Relaxed structures from a DFT study of K in place of Pb at the head-to-tail 90° domain wall on (101) in tetragonal PbTiO3

They can include metastable forms and reference structures, such as a clean host or a free molecule. Learned potentials proposed many of the starting structures, and made any amorphous part.

The defect with the wall at one place (KO156Pb51Ti52, charge -1), relaxed in r2SCAN+rVV10:
260
Lattice="5.7218 7.7498 0 -5.7218 7.7498 0 3.587 -0.0001 37.0891" pbc="T T T"
O -4.196 5.813 0.396
O 1.525 5.814 0.395
O -4.196 9.688 0.396
O 1.525 9.687 0.395
O -1.324 1.938 0.45
O -1.324 5.813 0.45
O -1.324 9.688 0.45
O -1.324 13.563 0.45
O 0.13 3.876 1.817
O 0.13 7.751 1.817
O 5.852 7.751 1.818
O 0.13 11.625 1.817
Ti -0.068 1.938 2.064
Ti -0.068 5.813 2.064
Ti -0.068 9.688 2.064
Ti -0.068 13.563 2.064
Pb 2.687 3.876 2.19
Pb -3.034 7.751 2.19
Pb 2.687 7.751 2.191
Pb 2.687 11.626 2.191
O 1.479 1.938 3.246
O 1.479 5.813 3.246
O 1.479 9.688 3.246
O 1.479 13.563 3.246
O -1.382 5.813 3.264
O 4.34 5.813 3.264
O -1.382 9.688 3.264
O 4.34 9.688 3.264
O 2.798 3.876 4.663
O -2.924 7.751 4.663
O 2.798 7.75 4.663
O 2.797 11.626 4.663
Ti -3.176 5.813 4.927
Ti 2.546 5.813 4.927
Ti -3.176 9.688 4.927
Ti 2.546 9.688 4.927
Pb -0.435 3.875 5.037
Pb -0.435 7.75 5.037
Pb 5.287 7.75 5.037
Pb -0.435 11.625 5.037
O 1.239 1.938 6.108
O -1.613 5.813 6.101
O 1.239 5.813 6.108
O 4.109 5.813 6.101
O -1.613 9.688 6.101
O 1.239 9.688 6.108
O 4.109 9.688 6.101
O 1.239 13.563 6.108
O -0.309 3.876 7.525
O -0.309 7.75 7.525
O 5.413 7.75 7.525
O -0.309 11.625 7.525
Ti -0.565 1.938 7.787
Ti -0.565 5.813 7.787
Ti -0.565 9.688 7.787
Ti -0.565 13.563 7.787
Pb 2.175 3.875 7.908
Pb -3.547 7.75 7.908
Pb 2.174 7.75 7.908
Pb 2.175 11.625 7.908
O 1.003 1.938 8.957
O -1.874 5.813 8.966
O 1.003 5.813 8.957
O 3.847 5.813 8.966
O -1.874 9.688 8.966
O 1.003 9.688 8.957
O 3.848 9.688 8.966
O 1.003 13.563 8.957
O 2.299 3.875 10.383
O -3.423 7.75 10.383
O 2.299 7.75 10.383
O 2.299 11.626 10.383
Ti 2.057 1.938 10.653
Ti 2.057 5.813 10.652
Ti 2.057 9.688 10.652
Ti 2.057 13.563 10.653
Pb -0.928 3.876 10.767
Pb -0.928 7.75 10.768
Pb 4.794 7.75 10.767
Pb -0.928 11.625 10.767
O 0.737 1.938 11.829
O -2.106 5.813 11.816
O 0.737 5.813 11.829
O 3.616 5.813 11.815
O -2.106 9.688 11.815
O 0.737 9.688 11.829
O 3.616 9.688 11.815
O 0.737 13.563 11.829
O -0.792 3.876 13.227
O -0.792 7.751 13.227
O 4.929 7.75 13.226
O -0.792 11.626 13.227
Ti -0.965 5.813 13.514
Ti 4.757 5.813 13.514
Ti -0.965 9.688 13.514
Ti 4.757 9.688 13.514
Pb 1.784 3.875 13.608
Pb -3.937 7.75 13.609
Pb 1.784 7.75 13.608
Pb 1.784 11.626 13.608
O 0.544 1.938 14.642
O 0.544 5.813 14.642
O 0.544 9.688 14.642
O 0.543 13.563 14.642
O -2.33 5.813 14.7
O 3.392 5.813 14.699
O -2.33 9.688 14.7
O 3.392 9.688 14.699
O 1.948 3.875 16.068
O -3.774 7.75 16.068
O 1.948 7.75 16.068
O 1.948 11.626 16.068
Ti 2.136 1.938 16.343
Ti 2.135 5.813 16.34
Ti 2.135 9.688 16.34
Ti 2.136 13.563 16.343
Pb -0.628 3.874 16.483
Pb -0.628 7.75 16.483
Pb 5.094 7.75 16.483
Pb -0.628 11.627 16.483
O 0.601 1.938 17.511
O -2.259 5.813 17.521
O 0.6 5.812 17.509
O 3.462 5.812 17.52
O -2.259 9.688 17.521
O 0.6 9.689 17.509
O 3.462 9.689 17.52
O 0.601 13.563 17.511
O -0.707 3.875 18.929
O -0.704 7.751 18.927
O 5.012 7.75 18.926
O -0.707 11.626 18.93
Ti -0.463 5.813 19.214
Ti 5.257 5.814 19.218
Ti -0.463 9.688 19.215
Ti 5.257 9.687 19.218
Pb 2.511 3.876 19.343
Pb -3.212 7.751 19.348
Pb 2.508 7.75 19.342
Pb 2.511 11.625 19.343
O 0.853 1.928 20.381
O -2.014 5.816 20.376
O 0.856 5.811 20.376
O 3.703 5.815 20.375
O -2.014 9.685 20.376
O 0.856 9.69 20.376
O 3.703 9.686 20.375
O 0.853 13.573 20.381
O 2.415 3.872 21.8
O -3.298 7.751 21.816
O 2.404 7.751 21.802
O 2.416 11.629 21.8
Ti 2.669 1.941 22.088
Ti 2.649 5.813 22.087
Ti 2.65 9.688 22.087
Ti 2.669 13.56 22.088
Pb -0.092 3.883 22.229
Pb -0.095 7.75 22.233
Pb 5.632 7.751 22.223
Pb -0.091 11.619 22.229
O -1.736 5.803 23.25
O 1.097 5.797 23.235
O -1.736 9.698 23.25
O 1.097 9.704 23.235
O 1.116 1.924 23.26
O 3.969 5.823 23.252
O 3.969 9.678 23.252
O 1.116 13.577 23.26
O -0.202 3.869 24.655
O -0.129 7.751 24.67
O 5.53 7.751 24.685
O -0.202 11.632 24.655
K -2.885 7.751 24.876
Ti 0.014 5.843 24.963
Ti 5.772 5.805 24.952
Ti 0.014 9.658 24.962
Ti 5.772 9.696 24.952
Pb 3.018 3.865 25.076
Pb 3.008 7.75 25.069
Pb 3.018 11.635 25.076
O 1.345 1.96 26.139
O 1.354 5.813 26.116
O 4.201 5.809 26.115
O 1.354 9.688 26.116
O 4.201 9.692 26.115
O 1.345 13.541 26.139
O -1.479 5.754 26.155
O -1.478 9.746 26.156
O 2.87 3.886 27.547
O 2.884 7.75 27.531
O 2.87 11.615 27.547
O -2.831 7.75 27.624
Ti 3.163 1.905 27.766
Ti 3.144 5.806 27.794
Ti 3.144 9.695 27.794
Ti 3.162 13.596 27.766
Pb 0.411 3.874 27.894
Pb 0.404 7.75 27.905
Pb 6.151 7.75 27.897
Pb 0.411 11.626 27.894
O 1.563 1.955 28.969
O -1.284 5.813 28.992
O 1.571 5.825 28.973
O 4.442 5.811 28.986
O -1.284 9.688 28.992
O 1.571 9.676 28.973
O 4.442 9.69 28.986
O 1.563 13.546 28.969
O 0.26 3.881 30.404
O 0.256 7.75 30.398
O 5.989 7.75 30.392
O 0.26 11.62 30.404
Ti 0.524 5.813 30.644
Ti 6.253 5.81 30.632
Ti 0.524 9.688 30.644
Ti 6.253 9.69 30.632
Pb 3.512 3.867 30.738
Pb -2.213 7.75 30.73
Pb 3.516 7.75 30.747
Pb 3.512 11.634 30.738
O 1.829 1.939 31.829
O -1.05 5.815 31.825
O 1.827 5.815 31.833
O 4.672 5.815 31.82
O -1.05 9.686 31.825
O 1.827 9.685 31.833
O 4.671 9.686 31.82
O 1.829 13.562 31.829
O 3.363 3.875 33.246
O 3.362 7.75 33.247
O 3.362 11.626 33.246
O -2.361 7.75 33.252
Ti 3.612 1.936 33.491
Ti 3.614 5.811 33.487
Ti 3.614 9.69 33.487
Ti 3.612 13.565 33.491
Pb 0.882 3.875 33.592
Pb 0.884 7.75 33.594
Pb 6.603 7.75 33.59
Pb 0.883 11.626 33.592
O 2.041 1.94 34.666
O -0.801 5.813 34.688
O 2.043 5.812 34.666
O 4.922 5.812 34.684
O -0.801 9.688 34.688
O 2.043 9.688 34.666
O 4.922 9.689 34.684
O 2.041 13.561 34.666
O 0.72 3.875 36.076
O 0.721 7.75 36.076
O 6.443 7.75 36.074
O 0.72 11.625 36.076
Ti 0.901 5.813 36.34
Ti 6.623 5.813 36.34
Ti 0.902 9.688 36.34
Ti 6.623 9.688 36.34
Pb 3.883 3.876 36.416
Pb -1.838 7.751 36.417
Pb 3.883 7.751 36.415
Pb 3.883 11.625 36.416

The defect with the wall at one place (KO156Pb51Ti52, charge -1), relaxed in r2SCAN+rVV10:
260
Lattice="5.7218 7.7498 0 -5.7218 7.7498 0 2.1353 -0.0001 37.0891" pbc="T T T"
O 1.12 1.938 0.375
O -1.728 5.813 0.433
O 1.121 5.813 0.375
O 3.994 5.813 0.432
O -1.728 9.687 0.433
O 1.121 9.687 0.375
O 3.994 9.688 0.432
O 1.12 13.562 0.375
O -0.284 3.876 1.8
O -0.284 7.75 1.801
O 5.439 7.75 1.801
O -0.284 11.624 1.8
Ti -0.47 1.938 2.073
Ti -0.47 5.813 2.075
Ti -0.471 9.688 2.075
Ti -0.47 13.562 2.073
Pb 2.294 3.878 2.216
Pb -3.427 7.75 2.215
Pb 2.293 7.75 2.216
Pb 2.294 11.623 2.216
O 1.065 1.939 3.242
O 1.064 5.813 3.244
O 1.064 9.687 3.244
O 1.065 13.561 3.241
O -1.799 5.813 3.254
O 3.925 5.812 3.252
O -1.799 9.688 3.254
O 3.925 9.689 3.252
O 2.374 3.877 4.662
O -3.351 7.75 4.659
O 2.377 7.75 4.658
O 2.374 11.624 4.662
Ti -3.591 5.813 4.946
Ti -3.591 9.688 4.946
Ti 2.133 5.814 4.951
Ti 2.133 9.686 4.95
Pb -0.843 3.875 5.075
Pb -0.842 7.751 5.081
Pb 4.882 7.75 5.074
Pb -0.843 11.626 5.076
O 0.812 1.94 6.109
O -2.04 5.815 6.109
O 0.815 5.824 6.114
O 3.687 5.815 6.107
O -2.04 9.685 6.109
O 0.815 9.677 6.114
O 3.687 9.686 6.107
O 0.812 13.561 6.109
O -0.746 3.879 7.532
O -0.755 7.751 7.549
O 4.988 7.75 7.534
O -0.746 11.622 7.532
Ti -0.978 1.938 7.819
Ti -0.998 5.81 7.82
Ti 4.743 5.814 7.819
Ti -0.998 9.691 7.821
Pb 1.763 3.869 7.961
Pb -3.955 7.751 7.964
Pb 1.761 7.751 7.956
Pb 1.763 11.633 7.961
O 0.574 1.954 8.967
O -2.314 5.802 8.982
O 0.555 5.827 8.992
O 3.424 5.823 8.985
O -2.315 9.699 8.982
O 0.554 9.674 8.992
O 3.424 9.678 8.984
O 0.574 13.547 8.967
O 1.875 3.883 10.387
O -3.919 7.751 10.402
O 1.864 7.751 10.418
O 1.874 11.619 10.387
K -1.163 7.751 10.607
Ti 1.66 1.909 10.694
Ti 1.622 5.805 10.684
Ti 1.622 9.697 10.684
Ti 1.66 13.593 10.694
Pb -1.345 3.885 10.807
Pb 4.387 7.751 10.801
Pb -1.345 11.616 10.808
O 0.319 1.938 11.848
O 3.194 5.809 11.848
O 3.194 9.693 11.847
O 0.319 13.564 11.848
O -2.57 5.755 11.887
O 0.328 5.79 11.872
O -2.57 9.746 11.887
O 0.329 9.711 11.872
O -1.197 3.866 13.279
O 4.511 7.751 13.263
O -1.198 11.636 13.279
O -1.217 7.751 13.356
Ti -1.489 5.847 13.497
Ti 4.251 5.806 13.526
Ti -1.489 9.655 13.498
Ti 4.251 9.696 13.526
Pb 1.262 3.877 13.626
Pb -4.452 7.751 13.636
Pb 1.244 7.751 13.63
Pb 1.262 11.625 13.626
O 0.102 1.926 14.704
O -2.765 5.814 14.724
O 0.11 5.796 14.701
O 2.952 5.812 14.718
O -2.765 9.688 14.724
O 0.11 9.706 14.701
O 2.953 9.69 14.718
O 0.102 13.576 14.704
O 1.413 3.87 16.136
O -4.305 7.751 16.13
O 1.405 7.751 16.124
O 1.412 11.632 16.136
Ti 1.148 1.938 16.376
Ti 1.141 5.811 16.364
Ti 1.141 9.691 16.364
Ti 1.148 13.564 16.376
Pb -1.84 3.885 16.47
Pb -1.836 7.751 16.462
Pb 3.878 7.751 16.48
Pb -1.84 11.617 16.47
O -0.155 1.936 17.565
O -3 5.816 17.558
O -0.158 5.812 17.561
O 2.722 5.815 17.552
O -3 9.686 17.558
O -0.158 9.69 17.561
O 2.722 9.687 17.552
O -0.156 13.566 17.565
O -1.692 3.876 18.979
O -1.689 7.751 18.985
O 4.03 7.751 18.98
O -1.692 11.625 18.979
Ti -1.942 5.815 19.224
Ti 3.778 5.811 19.22
Ti -1.942 9.686 19.224
Ti 3.778 9.69 19.22
Pb 0.788 3.876 19.325
Pb 0.789 7.751 19.323
Pb 6.508 7.751 19.327
Pb 0.788 11.625 19.325
O 2.472 1.938 20.42
O -0.371 5.811 20.399
O 2.47 5.812 20.417
O 5.349 5.813 20.399
O -0.371 9.69 20.399
O 2.47 9.689 20.417
O 5.349 9.689 20.399
O 2.472 13.563 20.42
O 0.949 3.876 21.81
O 0.948 7.751 21.807
O 6.67 7.751 21.81
O 0.949 11.626 21.81
Ti 0.767 1.938 22.073
Pb 3.507 3.875 22.15
Ti 0.767 5.813 22.073
Pb 3.507 7.75 22.149
Ti 0.767 9.688 22.073
Pb 3.507 11.625 22.15
Ti 0.767 13.563 22.073
Pb -2.216 7.75 22.151
O 2.278 1.938 23.218
O 2.278 5.814 23.217
O 2.278 9.687 23.217
O 2.278 13.563 23.218
O -0.594 5.813 23.273
O 5.127 5.813 23.273
O -0.594 9.688 23.273
O 5.127 9.688 23.273
O 3.674 3.876 24.641
O -2.048 7.75 24.642
O 3.674 7.75 24.641
O 3.674 11.625 24.641
Ti -1.848 5.813 24.888
Ti 3.874 5.813 24.888
Ti -1.848 9.688 24.888
Ti 3.874 9.688 24.887
Pb 1.12 3.875 25.014
Pb 1.12 7.75 25.014
Pb 6.842 7.75 25.014
Pb 1.12 11.626 25.014
O 2.327 1.938 26.07
O -0.535 5.813 26.087
O 2.326 5.813 26.069
O 5.187 5.813 26.087
O -0.535 9.688 26.087
O 2.326 9.688 26.069
O 5.187 9.688 26.087
O 2.326 13.563 26.07
O 1.01 3.875 27.488
O 1.009 7.75 27.487
O 6.731 7.75 27.487
O 1.01 11.625 27.488
Ti 1.262 1.938 27.751
Ti 1.262 5.813 27.751
Ti 1.261 9.688 27.751
Ti 1.262 13.563 27.751
Pb 4.243 3.875 27.861
Pb -1.479 7.75 27.861
Pb 4.243 7.75 27.861
Pb 4.243 11.625 27.861
O 2.569 1.938 28.932
O -0.301 5.813 28.925
O 2.569 5.813 28.931
O 5.421 5.813 28.925
O -0.301 9.688 28.925
O 2.569 9.688 28.931
O 5.421 9.688 28.925
O 2.569 13.563 28.932
O 4.117 3.875 30.349
O -1.605 7.75 30.349
O 4.117 7.75 30.349
O 4.116 11.625 30.349
Ti -1.349 5.813 30.611
Ti 4.373 5.813 30.611
Ti -1.349 9.688 30.611
Ti 4.373 9.688 30.611
Pb 1.633 3.875 30.732
Pb 1.633 7.75 30.732
Pb 7.355 7.75 30.732
Pb 1.633 11.625 30.732
O 2.805 1.938 31.781
O -0.04 5.813 31.79
O 2.805 5.813 31.781
O 5.682 5.813 31.79
O -0.04 9.687 31.79
O 2.805 9.688 31.781
O 5.682 9.688 31.79
O 2.805 13.562 31.781
O 1.508 3.875 33.207
O 1.507 7.75 33.207
O 7.229 7.75 33.207
O 1.507 11.625 33.206
Ti 1.748 1.938 33.475
Ti 1.748 5.813 33.476
Ti 1.748 9.688 33.476
Ti 1.748 13.562 33.475
Pb 4.733 3.875 33.59
Pb -0.989 7.75 33.59
Pb 4.733 7.75 33.59
Pb 4.733 11.625 33.59
O 0.189 5.813 34.638
O 5.911 5.813 34.638
O 0.189 9.688 34.638
O 5.911 9.688 34.638
O 3.068 1.938 34.652
O 3.068 5.813 34.652
O 3.068 9.688 34.652
O 3.068 13.562 34.652
O 4.594 3.875 36.049
O -1.128 7.75 36.048
O 4.594 7.75 36.048
O 4.594 11.625 36.048
Ti -0.958 5.813 36.336
Ti 4.763 5.813 36.335
Ti -0.959 9.688 36.336
Ti 4.763 9.688 36.335
Pb 2.013 3.876 36.431
Pb 2.013 7.75 36.431
Pb 7.735 7.75 36.43
Pb 2.013 11.624 36.431

The defect with the wall at one place (KO156Pb51Ti52, charge -1), relaxed in r2SCAN+rVV10:
260
Lattice="5.7218 7.7498 0 -5.7218 7.7498 0 3.587 -0.0001 37.0891" pbc="T T T"
O -1.315 1.938 0.442
O -4.188 5.813 0.386
O -1.315 5.812 0.442
O 1.533 5.813 0.387
O -4.188 9.687 0.386
O -1.315 9.687 0.442
O 1.533 9.688 0.387
O -1.315 13.562 0.442
O 0.135 3.875 1.81
O 0.135 7.75 1.81
O 5.856 7.75 1.81
O 0.135 11.625 1.81
Ti -0.06 1.937 2.068
Ti -0.06 5.812 2.068
Ti -0.06 9.687 2.068
Ti -0.06 13.562 2.068
Pb 2.697 3.875 2.2
Pb -3.025 7.75 2.2
Pb 2.697 7.75 2.2
Pb 2.697 11.625 2.2
O 1.483 1.937 3.244
O 1.483 5.812 3.244
O 1.483 9.687 3.244
O 1.483 13.562 3.244
O -1.379 5.812 3.259
O 4.343 5.812 3.259
O -1.379 9.687 3.259
O 4.343 9.687 3.259
O 2.797 3.875 4.662
O -2.924 7.75 4.662
O 2.798 7.75 4.662
O 2.797 11.625 4.662
Ti -3.171 5.812 4.935
Ti 2.55 5.812 4.935
Ti -3.171 9.687 4.935
Ti 2.55 9.687 4.935
Pb -0.429 3.875 5.052
Pb -0.429 7.75 5.052
Pb 5.293 7.75 5.053
Pb -0.429 11.625 5.052
O 1.239 1.938 6.109
O -1.613 5.812 6.103
O 1.239 5.812 6.109
O 4.109 5.812 6.104
O -1.613 9.688 6.103
O 1.239 9.687 6.109
O 4.109 9.688 6.104
O 1.239 13.562 6.109
O -0.311 3.875 7.527
O -0.312 7.75 7.527
O 5.41 7.75 7.527
O -0.311 11.625 7.527
Ti -0.562 1.938 7.8
Ti -0.562 5.813 7.8
Ti -0.562 9.687 7.8
Ti -0.562 13.562 7.8
Pb 2.18 3.875 7.927
Pb -3.542 7.75 7.927
Pb 2.18 7.75 7.927
Pb 2.18 11.625 7.927
O 1.001 1.938 8.965
O -1.876 5.812 8.971
O 1.001 5.813 8.965
O 3.846 5.813 8.972
O -1.876 9.688 8.971
O 1.001 9.687 8.965
O 3.846 9.687 8.972
O 1.001 13.562 8.965
O 2.297 3.876 10.389
O -3.425 7.75 10.39
O 2.299 7.75 10.39
O 2.297 11.625 10.389
Ti 2.064 1.938 10.67
Ti 2.064 5.813 10.669
Ti 2.064 9.688 10.669
Ti 2.064 13.562 10.669
Pb -0.918 3.877 10.789
Pb -0.918 7.75 10.789
Pb 4.804 7.75 10.788
Pb -0.918 11.624 10.789
O 0.738 1.939 11.839
O -2.105 5.812 11.824
O 0.74 5.814 11.839
O 3.619 5.812 11.825
O -2.105 9.688 11.825
O 0.74 9.687 11.839
O 3.619 9.689 11.825
O 0.738 13.561 11.839
O -0.784 3.877 13.236
O -0.789 7.751 13.232
O 4.939 7.75 13.235
O -0.784 11.624 13.236
Ti -0.946 5.814 13.533
Ti 4.78 5.813 13.529
Ti -0.946 9.687 13.533
Ti 4.78 9.688 13.529
Pb 1.811 3.878 13.634
Pb -3.907 7.751 13.634
Pb 1.811 7.751 13.639
Pb 1.811 11.624 13.634
O 0.561 1.941 14.652
O -2.317 5.817 14.709
O 0.558 5.823 14.657
O 3.41 5.815 14.711
O -2.318 9.684 14.709
O 0.558 9.679 14.657
O 3.41 9.687 14.711
O 0.561 13.56 14.652
O 1.974 3.879 16.079
O -3.762 7.751 16.081
O 1.986 7.751 16.097
O 1.974 11.623 16.079
Ti 2.145 1.939 16.364
Ti 2.167 5.812 16.366
Ti 2.167 9.691 16.366
Ti 2.145 13.563 16.364
Pb -0.612 3.87 16.513
Pb -0.613 7.751 16.509
Pb 5.105 7.751 16.517
Pb -0.612 11.633 16.513
O 0.62 1.955 17.518
O -2.241 5.824 17.537
O 0.639 5.828 17.543
O 3.499 5.8 17.535
O -2.241 9.678 17.537
O 0.639 9.674 17.544
O 3.499 9.702 17.535
O 0.62 13.547 17.518
O -0.698 3.883 18.93
O 5.093 7.751 18.943
O -0.698 11.619 18.93
O -0.688 7.751 18.958
Ti -0.452 5.806 19.231
Ti 5.23 5.843 19.242
K 2.334 7.751 19.152
Ti -0.452 9.697 19.231
Ti 5.23 9.66 19.242
Pb 2.513 3.885 19.349
Pb -3.218 7.751 19.341
Pb 2.513 11.618 19.349
O 0.851 1.938 20.394
O -2.019 5.81 20.395
O 0.842 5.791 20.419
O 3.744 5.755 20.434
O -2.019 9.692 20.395
O 0.842 9.712 20.419
O 3.744 9.747 20.434
O 0.852 13.564 20.394
O 2.369 3.866 21.825
O -3.339 7.751 21.809
O 2.369 11.637 21.825
O 2.389 7.751 21.901
Ti 2.66 5.847 22.045
Ti 2.66 9.656 22.045
Ti 2.644 1.946 22.071
Ti 2.644 13.557 22.071
Pb -0.09 3.877 22.173
Pb -0.073 7.751 22.177
Pb 5.625 7.751 22.184
Pb -0.09 11.626 22.173
O 1.063 5.796 23.248
O 1.063 9.706 23.248
O 1.071 1.927 23.251
O -1.781 5.812 23.264
O 3.936 5.814 23.271
O -1.781 9.69 23.264
O 3.936 9.689 23.27
O 1.071 13.576 23.251
O -0.24 3.871 24.683
O -0.233 7.751 24.67
O 5.477 7.751 24.677
O -0.24 11.632 24.683
Ti 0.033 5.811 24.91
Ti 5.748 5.814 24.922
Ti 0.033 9.691 24.91
Ti 5.748 9.688 24.922
Pb 3.012 3.885 25.019
Pb -2.707 7.751 25.028
Pb 3.008 7.751 25.011
Pb 3.012 11.617 25.019
O 1.326 1.936 26.114
O -1.547 5.816 26.098
O 1.328 5.812 26.109
O 4.175 5.816 26.104
O -1.547 9.686 26.098
O 1.328 9.69 26.109
O 4.174 9.686 26.104
O 1.326 13.566 26.114
O 2.867 3.876 27.526
O -2.855 7.751 27.527
O 2.865 7.751 27.533
O 2.867 11.625 27.526
Ti 3.135 1.94 27.766
Ti 3.134 5.815 27.77
Ti 3.133 9.686 27.77
Ti 3.135 13.561 27.766
Pb 0.395 3.876 27.88
Pb 0.394 7.75 27.878
Pb 6.118 7.751 27.883
Pb 0.395 11.625 27.88
O 1.558 1.939 28.951
O -1.289 5.812 28.962
O 1.556 5.811 28.95
O 4.431 5.813 28.965
O -1.289 9.689 28.962
O 1.556 9.69 28.95
O 4.431 9.688 28.965
O 1.558 13.563 28.951
O 0.255 3.875 30.379
O 0.256 7.75 30.376
O 5.978 7.75 30.379
O 0.255 11.625 30.379
Ti 0.519 5.813 30.626
Ti 6.242 5.812 30.626
Ti 0.519 9.688 30.626
Ti 6.242 9.688 30.626
Pb 3.503 3.875 30.736
Pb -2.219 7.75 30.735
Pb 3.504 7.75 30.737
Pb 3.503 11.625 30.736
O 1.824 1.938 31.813
O -1.055 5.813 31.804
O 1.824 5.813 31.813
O 4.668 5.813 31.805
O -1.055 9.687 31.804
O 1.824 9.687 31.812
O 4.668 9.688 31.805
O 1.824 13.562 31.813
O 3.366 3.875 33.23
O -2.356 7.75 33.23
O 3.366 7.75 33.231
O 3.366 11.625 33.23
Ti 3.613 1.938 33.483
Ti 3.614 5.812 33.483
Ti 3.614 9.688 33.484
Ti 3.613 13.563 33.483
Pb 0.881 3.875 33.59
Pb 6.603 7.75 33.59
Pb 0.881 7.75 33.59
Pb 0.881 11.625 33.59
O 2.048 1.938 34.654
O -0.794 5.813 34.671
O 2.048 5.812 34.654
O 4.928 5.812 34.671
O -0.794 9.687 34.671
O 2.048 9.688 34.654
O 4.928 9.688 34.671
O 2.048 13.562 34.654
O 0.731 3.875 36.064
O 0.732 7.75 36.064
O 6.453 7.75 36.064
O 0.731 11.625 36.064
Ti 0.908 5.812 36.338
Ti 6.629 5.812 36.338
Ti 0.908 9.687 36.338
Ti 6.629 9.687 36.338
Pb 3.885 3.875 36.422
Pb -1.837 7.75 36.422
Pb 3.885 7.75 36.422
Pb 3.885 11.625 36.422
